Relaxed surfaces of CaYZn17 (R3m)

Miller indices refer to the conventional cell with roughly a = 9.0 Å, c = 13.2 Å. A slab's termination, or an adsorbate's site, needn't be the most stable one. Unless it was free, the lattice is the bulk crystal's, which may come from another functional.

A (0001) slab (3 Ca, 3 Y and 51 Zn atoms), relaxed in r2SCAN with the first 19 atoms held:
57
Lattice="8.887 0 0 -4.4435 7.6964 0 0 0 27.0813" pbc="T T F"
Zn 0 5.131 11.987
Zn 2.183 1.26 12.704
Zn 6.704 1.26 12.704
Zn 4.444 5.176 12.704
Zn 4.444 0.004 12.865
Zn 2.225 3.846 12.865
Zn 6.662 3.846 12.865
Zn 0 2.494 13.041
Zn -2.283 6.449 13.041
Zn 2.283 6.449 13.041
Zn 4.444 2.565 13.738
Y 0 0 15.004
Zn 3.132 0.292 15.041
Zn 5.755 0.292 15.041
Zn 1.819 2.567 15.041
Zn 7.068 2.567 15.041
Zn 3.13 4.838 15.041
Zn 5.757 4.838 15.041
Ca 0 5.131 15.095
Zn 0 0 7.906
Zn 0 5.131 8.127
Zn 0 2.55 8.394
Zn -2.235 6.422 8.394
Zn 2.235 6.422 8.394
Zn 4.444 0.035 8.483
Zn 2.252 3.831 8.483
Zn 6.635 3.831 8.483
Zn 2.214 1.278 8.637
Zn 6.673 1.278 8.637
Zn 4.444 5.14 8.637
Y 4.444 2.565 10.584
Zn -1.295 2.838 10.709
Zn 1.295 2.838 10.709
Zn -2.633 5.156 10.709
Zn 2.633 5.156 10.709
Zn -1.338 7.399 10.709
Zn 1.338 7.399 10.709
Ca 0 0 10.872
Zn 4.444 2.565 16.366
Zn 0 2.619 16.988
Zn -2.175 6.387 16.988
Zn 2.175 6.387 16.988
Zn 2.196 1.268 17.232
Zn 6.691 1.268 17.232
Zn 4.444 5.161 17.232
Zn -2.178 3.873 17.42
Zn 2.178 3.873 17.42
Zn 0 7.646 17.42
Zn 0 0 18.221
Y 0 5.131 19.204
Zn -1.257 2.265 19.453
Zn 1.257 2.265 19.453
Ca 4.444 2.565 19.511
Zn -3.11 5.475 19.453
Zn 3.11 5.475 19.453
Zn -1.853 7.652 19.453
Zn 1.853 7.652 19.453

A (0001) slab (3 Ca, 3 Y and 51 Zn atoms), relaxed in r2SCAN with the first 19 atoms held:
57
Lattice="8.887 0 0 -4.4435 7.6964 0 0 0 27.0443" pbc="T T F"
Y 4.444 2.565 11.987
Zn -1.311 2.857 12.024
Zn 1.311 2.857 12.024
Zn -2.625 5.132 12.024
Zn 2.625 5.132 12.024
Zn -1.313 7.403 12.024
Zn 1.313 7.403 12.024
Ca 0 0 12.077
Zn 0 5.131 13.306
Zn 2.183 1.26 14.023
Zn 6.704 1.26 14.023
Zn 4.444 5.176 14.023
Zn 4.444 0.004 14.185
Zn 2.225 3.846 14.185
Zn 6.662 3.846 14.185
Zn 0 2.494 14.361
Zn -2.283 6.449 14.361
Zn 2.283 6.449 14.361
Zn 4.444 2.565 15.058
Zn 2.563 0.006 7.603
Zn 6.324 0.006 7.603
Zn 1.287 2.217 7.603
Zn 7.6 2.217 7.603
Ca 4.444 2.565 7.625
Zn 3.167 5.473 7.603
Zn 5.72 5.473 7.603
Y 0 5.131 7.762
Zn 0 0 8.794
Zn 4.444 0.03 9.625
Zn 2.247 3.833 9.625
Zn 6.64 3.833 9.625
Zn 0 2.561 9.851
Zn -2.226 6.416 9.851
Zn 2.226 6.416 9.851
Zn 2.288 1.321 10.029
Zn 6.599 1.321 10.029
Zn 4.444 5.055 10.029
Zn 0 5.131 10.739
Y 0 0 16.163
Zn 3.104 0.293 16.362
Zn 5.783 0.293 16.362
Zn 1.805 2.542 16.362
Zn 7.082 2.542 16.362
Zn 3.145 4.862 16.362
Zn 5.742 4.862 16.362
Ca 0 5.131 16.524
Zn 0 2.526 18.435
Zn -2.256 6.433 18.435
Zn 2.256 6.433 18.435
Zn -2.193 3.865 18.613
Zn 2.193 3.865 18.613
Zn 0 7.663 18.613
Zn 2.207 1.274 18.672
Zn 6.68 1.274 18.672
Zn 4.444 5.148 18.672
Zn 4.444 2.565 18.925
Zn 0 0 19.162

A (10-11) slab (4 Ca, 4 Y and 68 Zn atoms), relaxed in r2SCAN with the first 28 atoms held:
76
Lattice="6.7181 0 0 1.6801 13.3308 0 0 0 28.5482" pbc="T T F"
Zn 1.368 1.207 12.138
Zn 2.208 7.872 12.138
Zn 5.57 4.912 12.554
Zn 6.41 11.578 12.554
Zn 3.835 0.957 13.218
Zn 5.985 2.32 13.212
Zn 1.429 3.685 13.218
Zn 3.05 5.648 13.212
Zn 4.675 7.622 13.218
Zn 6.825 8.986 13.212
Zn 2.269 10.35 13.218
Zn 3.89 12.313 13.212
Zn 7.239 6.384 13.87
Zn 8.079 13.049 13.87
Zn 3.906 3.444 14.274
Zn 4.746 10.11 14.274
Zn 6.412 3.904 15.173
Zn 4.675 5.874 15.173
Zn 7.252 10.569 15.173
Zn 5.515 12.539 15.173
Ca 1.687 1.488 15.452
Zn 5.066 1.587 15.542
Zn 2.208 4.828 15.542
Ca 2.527 8.153 15.452
Zn 5.906 8.253 15.542
Zn 3.048 11.493 15.542
Zn 6.825 6.019 16.529
Zn 7.665 12.684 16.529
Zn 3.16 2.792 8.03
Ca 0.85 0.713 8.703
Zn 5.578 3.047 8.681
Zn 3.724 5.204 8.665
Ca 1.68 7.439 8.708
Zn 6.357 9.683 8.702
Zn 4.529 11.692 8.69
Zn 4.178 0.727 8.762
Zn 1.262 4.08 8.762
Zn 5.045 7.524 8.81
Zn 2.206 10.717 8.839
Zn 5.994 5.286 9.818
Zn 6.811 11.933 9.769
Zn 6.94 3.095 10.929
Zn 3.938 6.508 10.912
Zn 7.784 9.755 10.915
Zn 4.773 13.16 10.924
Y 3.585 3.166 11.104
Y 4.415 9.82 11.064
Zn 5.567 0.766 11.162
Zn 1.478 5.436 11.162
Zn 6.431 7.408 11.221
Zn 2.248 12.12 11.229
Zn 1.014 3.787 17.528
Y 5.24 10.54 17.536
Zn 3.868 0.494 17.551
Y 4.418 3.895 17.632
Zn 4.732 7.263 17.589
Zn 1.883 10.438 17.612
Zn 6.45 1.544 17.758
Zn 2.35 6.21 17.758
Zn 7.29 8.192 17.81
Zn 3.151 12.858 17.808
Zn 2.327 2.05 19.102
Zn 6.357 5.598 19.337
Zn 3.27 8.787 19.418
Zn 7.149 12.234 19.417
Zn 4.775 1.464 19.809
Zn 6.661 3.11 19.833
Zn 2.057 4.544 19.812
Zn 3.919 6.226 19.844
Zn 4.708 12.964 19.937
Zn 5.705 8.042 19.964
Zn 7.582 9.713 19.955
Zn 2.824 11.309 19.955
Zn 0.536 0.545 20.183
Zn 1.472 7.145 20.195
Zn 5.199 10.5 20.498

A (11-20) slab (3 Ca, 3 Y and 51 Zn atoms), relaxed in r2SCAN with the first 19 atoms held:
57
Lattice="6.7181 0 0 1.6801 9.9363 0 0 0 27.3194" pbc="T T F"
Zn 7.307 5.125 12.096
Zn 3.835 8.059 12.094
Zn 4.732 1.622 12.601
Zn 0.528 2.557 12.943
Zn 2.225 0.681 12.965
Zn 5.145 4.103 13.001
Zn 3.065 5.649 13.043
Zn 5.985 9.071 13.008
Zn 1.368 7.525 13.066
Zn 5.572 6.591 13.407
Zn 6.467 0.157 13.912
Zn 2.995 3.091 13.915
Zn 3.89 0.628 15.226
Zn 1.37 1.615 15.226
Zn 5.559 2.602 15.226
Ca 0.847 4.976 15.226
Zn 4.226 5.11 15.226
Zn 6.896 8.089 15.226
Y 3.588 8.219 15.226
Zn 6.649 0.048 7.916
Zn 2.773 3.277 7.946
Zn 3.606 8.28 8.312
Zn 5.55 6.614 8.445
Zn 3.152 5.759 8.503
Zn 7.939 7.474 8.491
Zn 6.011 9.09 8.545
Zn 2.321 0.832 8.551
Zn 0.427 2.467 8.595
Zn 5.075 4.148 8.568
Zn 4.738 1.644 8.803
Zn 7.469 4.972 9.013
Zn 2.203 6.577 10.744
Ca 0.038 0.009 10.826
Zn 3.416 0.144 10.761
Zn 6.021 3.158 10.769
Y 2.733 3.248 10.875
Zn 4.703 5.62 10.866
Zn 6.383 7.59 10.865
Zn 2.988 3.065 16.515
Zn 6.479 0.169 16.561
Zn 5.563 6.586 17.05
Zn 5.169 4.102 17.365
Zn 3.009 5.618 17.404
Zn 1.43 7.574 17.417
Zn 5.94 9.085 17.354
Zn 2.206 0.671 17.569
Zn 0.527 2.579 17.613
Zn 4.749 1.621 17.871
Zn 7.219 5.16 18.608
Zn 3.9 8.016 18.574
Y 2.772 3.226 19.519
Zn 6.422 7.578 19.538
Zn 4.673 5.581 19.608
Zn 3.531 0.089 19.729
Zn 5.878 3.242 19.749
Ca 0.02 0.066 19.757
Zn 2.221 6.534 19.762

A (01-12) slab (3 Ca, 3 Y and 51 Zn atoms), relaxed in r2SCAN with the first 22 atoms held:
57
Lattice="6.7181 0 0 0 8.887 0 0 0 30.197" pbc="T T F"
Zn 0.306 1.819 12.618
Zn 3.668 4.444 12.611
Zn 0.306 7.068 12.618
Zn 4.51 2.16 13.553
Zn 6.197 4.444 13.598
Zn 4.51 6.727 13.553
Zn 5.7 0 14.117
Zn 2.043 3.132 14.087
Zn 2.043 5.755 14.087
Y 2.29 0 14.247
Zn 6.611 2.218 15.099
Zn 6.611 6.669 15.099
Ca 4.191 4.444 15.972
Zn 4.45 1.313 16.12
Zn 0.812 4.444 16.106
Zn 4.45 7.574 16.12
Zn 0.308 0 16.592
Zn 1.973 2.261 16.645
Zn 1.973 6.626 16.645
Zn 2.828 0 17.579
Zn 6.184 2.625 17.586
Zn 6.184 6.262 17.586
Zn 1.067 2.586 7.758
Zn 1.067 6.301 7.758
Zn 0.533 0 8.501
Zn 5.321 2.088 8.575
Zn 5.321 6.799 8.575
Zn 2.96 1.284 8.827
Zn 2.96 7.603 8.827
Zn 6.407 4.444 8.97
Y 3.176 4.444 9.294
Zn 0.744 2.224 10.192
Zn 0.744 6.663 10.192
Ca 5.046 0 10.947
Zn 1.738 0 11.031
Zn 5.309 3.143 11.147
Zn 5.309 5.744 11.147
Zn 2.845 2.186 11.637
Zn 1.158 4.444 11.588
Zn 2.845 6.701 11.637
Zn 5.357 0 18.59
Zn 3.688 2.252 18.568
Zn 3.688 6.635 18.568
Zn 1.193 1.316 19.007
Zn 4.89 4.444 19.031
Zn 1.193 7.571 19.007
Y 1.451 4.444 19.054
Zn 5.74 2.141 20.237
Zn 5.74 6.746 20.237
Ca 3.444 0 21.046
Zn 0.173 0 21.08
Zn 3.627 3.16 21.089
Zn 3.627 5.727 21.089
Zn 6.035 4.444 21.439
Zn 1.243 2.184 21.503
Zn 1.243 6.703 21.503
Zn 1.768 4.444 22.171

A (01-11) slab (5 Ca, 5 Y and 85 Zn atoms), relaxed in r2SCAN with the first 28 atoms held:
95
Lattice="8.887 0 0 -4.4435 15.1161 0 0 0 26.2225" pbc="T T F"
Zn -1.313 8.585 11.222
Zn 1.313 8.585 11.222
Zn 0 14.876 11.622
Zn 0 0.401 11.948
Zn 0 10.596 12.066
Zn 4.444 5.671 12.22
Zn 0 6.307 12.514
Zn -1.311 12.615 12.926
Zn 1.311 12.615 12.926
Zn 2.261 4.752 13.111
Zn 6.626 4.752 13.111
Ca 4.444 2.435 13.205
Zn 2.625 7.429 13.176
Zn 6.262 7.429 13.176
Zn -2.283 10.111 13.233
Zn 2.283 10.111 13.233
Y 4.444 12.435 13.159
Zn -2.225 14.979 13.175
Zn 2.225 14.979 13.175
Zn 1.313 2.24 13.43
Zn 7.574 2.24 13.43
Zn 0 8.532 13.83
Zn 4.444 9.172 14.156
Zn 0 4.251 14.274
Zn 0 14.442 14.428
Zn 4.444 15.078 14.722
Zn -1.311 6.271 15.134
Zn 1.311 6.271 15.134
Zn 0 3.516 8.057
Zn 4.443 8.229 8.077
Zn 4.443 3.815 8.303
Zn 3.019 10.23 8.494
Zn 5.865 10.231 8.494
Zn 2.208 2.404 8.635
Zn 6.678 2.405 8.636
Zn 2.122 4.981 8.599
Zn 6.764 4.982 8.601
Ca 0 0.097 8.69
Zn -0.001 6.406 8.687
Zn -2.02 12.488 8.652
Zn 2.013 12.486 8.652
Zn -2.119 7.736 8.804
Zn 2.117 7.734 8.802
Y -0.001 9.985 8.856
Zn -1.312 14.889 9.051
Zn 1.31 14.888 9.051
Zn 4.442 6.095 9.402
Zn 4.443 11.987 9.838
Zn 4.443 1.784 9.875
Zn -0.003 12.672 10.302
Zn 3.11 3.822 10.802
Zn 5.777 3.823 10.802
Zn 2.088 6.184 10.905
Zn 6.795 6.187 10.905
Zn -2.26 11.135 10.924
Zn 2.26 11.136 10.924
Zn -2.725 13.735 10.91
Zn 2.724 13.735 10.911
Zn 2.137 1.361 11.006
Zn 6.75 1.36 11.005
Y -0.001 3.673 11.036
Ca 4.444 8.811 11.046
Y 4.443 6.089 15.308
Zn -2.157 13.496 15.326
Zn 2.159 13.499 15.326
Zn 2.64 1.093 15.403
Zn 6.248 1.093 15.404
Zn 2.254 3.714 15.442
Zn 6.634 3.715 15.444
Zn -2.188 8.643 15.45
Ca 0.002 11.16 15.418
Zn 2.19 8.642 15.451
Zn -3.111 11.048 15.534
Zn 3.114 11.047 15.536
Zn -0.001 2.147 16.196
Zn 4.444 13.072 16.466
Zn 4.443 2.788 16.562
Zn 4.444 8.635 17.067
Y 0 14.805 17.441
Zn -3.098 15.036 17.407
Zn 3.098 15.035 17.41
Zn 2.29 7.117 17.523
Zn 6.598 7.118 17.521
Zn 0.001 8.337 17.641
Zn 2.188 2.286 17.706
Zn 6.697 2.286 17.707
Zn 3.097 4.715 17.713
Zn 5.788 4.717 17.714
Ca 0 4.903 17.746
Zn -2.108 9.857 17.75
Zn 2.109 9.858 17.749
Zn -2.163 12.496 17.716
Zn 2.165 12.5 17.72
Zn 4.444 10.987 17.983
Zn 0.001 11.378 18.358

A (12-32) slab (4 Ca, 4 Y and 68 Zn atoms), relaxed in r2SCAN with the first 30 atoms held:
76
Lattice="10.0774 0 0 1.1201 11.0841 0 0 0 25.721" pbc="T T F"
Zn 8.586 2.508 10.911
Zn 3.493 6.579 11.131
Zn 3.729 9.409 11.107
Zn 8.768 9.31 11.181
Zn 1.232 8.411 11.391
Y 3.664 1.295 11.478
Zn 9.126 6.82 11.456
Zn 7.427 4.731 11.696
Zn 4.903 4.401 11.933
Zn 9.942 4.407 11.929
Zn 2.389 4.085 12.178
Zn 0.704 1.981 12.398
Ca 6.168 7.525 12.4
Zn 8.586 0.405 12.478
Zn 6.307 2.23 12.732
Zn 2.162 10.578 12.713
Zn 7.201 10.515 12.76
Zn 1.232 6.304 12.961
Zn 2.941 8.168 13.263
Zn 4.667 10.029 13.567
Zn 8.532 3.016 13.787
Zn 3.729 5.747 13.836
Zn 8.768 5.846 13.763
Zn 6.271 4.848 14.047
Zn 4.087 3.258 14.111
Y 9.822 8.817 14.134
Zn 2.389 1.168 14.352
Zn 4.903 0.844 14.585
Zn 9.942 0.839 14.589
Zn 7.427 0.522 14.833
Zn 10.08 2.426 7.797
Zn 1.676 4.259 8.046
Zn 7.752 1.657 8.343
Zn 2.452 1.657 8.423
Zn 3.444 5.952 8.556
Zn 8.33 10.145 8.647
Zn 5.077 1.014 8.74
Zn 4.128 10.378 8.79
Y 8.723 4.825 8.934
Zn 2.425 8.245 9.04
Zn 9.913 8.004 9.098
Zn 4.941 7.907 9.242
Zn 3.819 3.627 9.422
Zn 7.46 7.633 9.389
Zn 5.805 5.589 9.664
Ca 1.134 11.035 9.668
Zn 6.24 3.121 9.876
Zn 1.202 5.916 10.056
Zn 1.126 2.98 10.183
Zn 6.22 9.859 10.263
Zn 6.789 0.704 10.663
Ca 1.119 3.956 15.047
Zn 6.861 9.534 15.133
Zn 4.689 7.948 15.163
Zn 7.191 7.04 15.333
Zn 2.087 6.978 15.355
Zn 2.379 9.788 15.477
Zn 6.255 2.746 15.705
Zn 8.113 4.533 15.795
Zn 9.681 6.507 16.28
Zn 3.753 2.165 16.544
Zn 4.614 10.525 16.472
Zn 1.317 1.186 16.778
Zn 8.837 2.111 16.84
Y 4.758 5.254 16.75
Zn 10.163 10.707 16.751
Zn 8.479 8.703 17.09
Zn 0.935 8.443 17.234
Zn 5.981 8.323 17.448
Zn 3.44 8.074 17.456
Ca 6.169 0.432 17.748
Zn 1.79 6.011 17.698
Zn 2.157 3.551 17.81
Zn 9.747 4.384 17.818
Zn 7.469 6.246 17.867
Zn 7.152 3.728 18.008
